Relaxed structures from a DFT study of the aqueous equilibrium [Ga(C2H6O7P2)(H2O)4]⁺ ⇌ [Ga(C2H6O7P2)(OH)(H2O)3] + H⁺; ligand, in any protonation state: 1-hydroxyethane-1,1-diphosphonate

They can include metastable forms and fragments. Learned potentials proposed many of the starting structures.

A dissolved species (2 C, 1 Ga, 14 H, 11 O and 2 P atoms, charge +1, singlet), relaxed in B3LYP-D4 in a continuum of water:
30
pbc="F F F"
Ga -0.127 -1.568 0.443
O -1.363 -0.055 0.381
P -0.892 1.354 0.799
O -0.19 1.393 2.119
O -2.16 2.311 0.859
C 0.139 2.026 -0.597
C 0.971 3.21 -0.111
O -0.752 2.484 -1.618
P 1.148 0.627 -1.28
O 1.33 -0.429 -0.175
O 2.56 1.282 -1.575
O 0.459 0.094 -2.503
H 1.51 3.656 -0.959
H 0.311 3.972 0.329
H 1.698 2.895 0.648
O -0.529 -2.122 -1.457
O 0.418 -1.165 2.344
O 1.09 -3.176 0.56
O -1.642 -2.736 1.109
H -2.572 2.497 -0.005
H -0.96 1.744 -2.217
H 3.203 0.709 -2.031
H -1.467 -2.302 -1.635
H -0.252 -1.367 -2.058
H -0.099 -1.634 3.022
H 0.26 -0.183 2.485
H 1.187 -3.586 1.437
H 0.911 -3.898 -0.069
H -1.656 -3.657 0.792
H -2.535 -2.376 0.963

A dissolved species (2 C, 1 Ga, 14 H, 11 O and 2 P atoms, charge +1, singlet), relaxed in B3LYP-D4 in a continuum of water:
30
pbc="F F F"
Ga -0.152 -1.57 0.427
O -1.328 -0.011 0.479
P -0.776 1.374 0.874
O 0.025 1.373 2.137
O -2.003 2.371 1.038
C 0.169 2.025 -0.591
C 1.064 3.186 -0.163
O -0.781 2.511 -1.543
P 1.087 0.603 -1.35
O 1.303 -0.476 -0.273
O 2.5 1.216 -1.724
O 0.304 0.109 -2.532
H 1.551 3.621 -1.046
H 0.456 3.963 0.324
H 1.835 2.85 0.542
O -0.716 -2.073 -1.442
O 0.552 -1.216 2.289
O 0.998 -3.228 0.432
O -1.658 -2.682 1.203
H -2.496 2.549 0.215
H -1.058 1.778 -2.121
H 3.115 0.615 -2.181
H -1.674 -2.201 -1.549
H -0.447 -1.324 -2.052
H 0.068 -1.675 2.997
H 0.444 -0.232 2.453
H 0.732 -3.945 -0.17
H 1.173 -3.637 1.297
H -1.746 -3.597 0.884
H -2.542 -2.278 1.149

A dissolved species (2 C, 1 Ga, 14 H, 11 O and 2 P atoms, charge +1, singlet), relaxed in B3LYP-D4 in a continuum of water:
30
pbc="F F F"
Ga -0.204 -1.576 0.463
O -1.396 -0.037 0.445
P -0.892 1.366 0.848
O -0.184 1.391 2.166
O -2.141 2.347 0.904
C 0.139 2.014 -0.559
C 1.014 3.169 -0.076
O -0.76 2.508 -1.558
P 1.095 0.598 -1.279
O 1.275 -0.481 -0.197
O 2.517 1.222 -1.595
O 0.364 0.105 -2.494
H 1.55 3.608 -0.928
H 0.385 3.945 0.384
H 1.744 2.824 0.667
O -0.648 -2.099 -1.441
O 0.294 -1.2 2.384
O 1.002 -3.194 0.582
O -1.73 -2.738 1.112
H -2.516 2.568 0.031
H -0.982 1.784 -2.171
H 3.148 0.629 -2.044
H -1.59 -2.273 -1.606
H -0.374 -1.344 -2.041
H 0.21 -0.209 2.518
H 1.206 -1.439 2.621
H 1.045 -3.741 -0.222
H 0.849 -3.804 1.325
H -1.808 -3.617 0.702
H -2.61 -2.325 1.057

A dissolved species (2 C, 1 Ga, 14 H, 11 O and 2 P atoms, charge +1, singlet), relaxed in B3LYP-D4 in a continuum of water:
30
pbc="F F F"
Ga -0.076 -0.578 1.396
O -1.898 1.251 -3.118
P -1.484 -0.09 -2.337
O -2.493 -0.373 -1.244
O -1.215 -1.157 -3.343
C 0.111 0.406 -1.494
C 1.242 0.641 -2.486
O 0.483 -0.665 -0.567
P -0.187 1.859 -0.38
O -0.601 1.216 0.956
O 1.216 2.581 -0.153
O -1.128 2.823 -1.004
H 1.381 -0.251 -3.113
H 2.178 0.859 -1.955
H 1 1.49 -3.14
O -1.814 -1.386 0.959
O -0.549 -0.335 3.317
O 0.624 -2.435 1.651
O 1.837 0.061 1.751
H -0.029 -3.127 1.86
H -2.506 -1.242 1.625
H 2.116 0.111 2.683
H -0.093 -0.899 3.968
H -1.872 2.029 -2.511
H 1.818 2.104 0.449
H 1.374 -2.553 2.262
H 2.542 -0.41 1.273
H 0.684 -1.507 -1.013
H -2.159 -1.003 0.056
H -0.504 0.579 3.651

A dissolved species (2 C, 1 Ga, 14 H, 11 O and 2 P atoms, charge +1, singlet), relaxed in B3LYP-D4 in a continuum of water:
30
pbc="F F F"
Ga -0.736 -1.389 -0.413
O 0.346 3.759 -0.75
P 0.589 2.242 -1.22
O -0.647 1.857 -1.996
O 1.928 2.06 -1.856
C 0.622 1.25 0.361
C 1.715 1.722 1.311
O 0.884 -0.14 -0.04
P -1.032 1.132 1.177
O -1.752 0.029 0.381
O -0.753 0.377 2.571
O -1.702 2.438 1.339
H 2.68 1.765 0.786
H 1.804 1.034 2.164
H 1.479 2.727 1.69
O -2.271 -2.632 -0.681
O -1.045 -0.645 -2.21
O -0.495 -2.214 1.428
O 0.576 -2.712 -1.159
H 1.142 4.207 -0.416
H 1.685 -0.204 -0.593
H -0.389 0.917 3.295
H -2.515 -2.836 -1.601
H -2.263 -3.473 -0.191
H -0.905 0.378 -2.205
H -0.485 -1.014 -2.913
H 0.314 -2.74 1.554
H -0.502 -1.532 2.135
H 0.267 -3.636 -1.195
H 1.462 -2.73 -0.754

A dissolved species (2 C, 1 Ga, 16 H, 12 O and 2 P atoms, charge +1, singlet), relaxed in B3LYP-D4 in a continuum of water:
33
pbc="F F F"
Ga 1.023 0.8 -1.238
O 0.805 -1.377 1.839
P -0.519 -0.64 2.438
O -0.22 0.841 2.313
O -0.852 -1.199 3.779
C -1.91 -1.081 1.279
C -1.812 -2.533 0.798
O -3.134 -0.857 1.993
P -1.971 0.066 -0.161
O -0.593 -0.075 -0.821
O -2.11 1.526 0.474
O -3.132 -0.191 -1.052
H -1.747 -3.211 1.663
H -2.711 -2.791 0.221
H -0.928 -2.689 0.165
O 2.809 1.555 -1.878
O 0.108 2.383 -2.117
O 0.97 -0.072 -3.068
O 1.159 1.878 0.422
O 2.024 -0.749 -0.453
H 0.881 -2.317 2.078
H -3.085 -1.335 2.837
H -1.482 1.63 1.23
H 3.571 1.466 -1.277
H 2.793 2.486 -2.162
H 0.254 2.501 -3.071
H 0.258 3.248 -1.698
H 0.392 -0.854 -3.123
H 1.826 -0.327 -3.454
H 0.688 1.462 1.225
H 2.064 2.105 0.693
H 1.609 -1.02 0.413
H 2.974 -0.63 -0.285

A dissolved species with 12 outer waters (2 C, 1 Ga, 38 H, 23 O and 2 P atoms, charge +1, singlet), relaxed in B3LYP-D4 in a continuum of water:
66
pbc="F F F"
Ga 0.335 -1.272 -0.189
O -0.428 0.513 0.051
P 0.382 1.797 0.293
O 1.401 1.67 1.397
O -0.642 2.946 0.602
C 1.234 2.248 -1.313
C 2.611 2.849 -1.034
O 0.489 3.226 -2.038
P 1.37 0.707 -2.334
O 1.701 -0.446 -1.358
O 2.566 0.882 -3.332
O 0.094 0.509 -3.105
H 3.062 3.183 -1.978
H 2.518 3.713 -0.36
H 3.276 2.112 -0.565
O -0.825 -1.656 -1.786
O 1.523 -1.011 1.448
O 1.165 -3.052 -0.439
O -1.153 -2.052 0.953
H -1.61 2.729 0.326
H -0.36 2.856 -2.328
H 3.525 0.705 -3.006
H -1.81 -1.582 -1.623
H -0.612 -0.961 -2.46
H 1.106 -1.379 2.268
H 1.621 -0.033 1.597
H 0.558 -3.813 -0.217
H 2.055 -3.209 -0.019
H -0.838 -2.213 1.886
H -1.906 -1.414 1.041
O -3.411 -1.257 -1.397
H -3.493 -0.982 -0.456
H -4.064 -1.958 -1.541
O -3.172 -0.198 1.203
H -3.147 0.711 0.804
H -4.033 -0.284 1.639
O 4.973 0.427 -2.563
H 5.412 -0.177 -3.183
H 4.859 -0.088 -1.72
O -0.733 -4.793 0.22
H -1.295 -4.03 0.455
H -1.171 -5.209 -0.539
O -1.686 0.107 3.746
H -2.123 0.118 2.871
H -1.046 0.86 3.747
O 4.231 -0.71 -0.246
H 4.234 -1.656 0.006
H 3.306 -0.561 -0.538
O -5.02 4.024 0.04
H -4.816 4.861 -0.407
H -5.832 3.711 -0.39
O -0.091 -1.987 3.372
H -0.682 -1.236 3.669
H -0.047 -2.636 4.09
O -2.607 1.192 -2.58
H -2.978 0.317 -2.345
H -1.657 1.014 -2.749
O -2.982 2.214 -0.094
H -3.723 2.869 -0.079
H -2.869 1.916 -1.037
O 0.229 2.084 3.843
H 0.858 1.87 4.548
H 0.727 1.949 3.001
O 3.64 -3.386 0.544
H 3.69 -3.493 1.508
H 4.106 -4.156 0.179
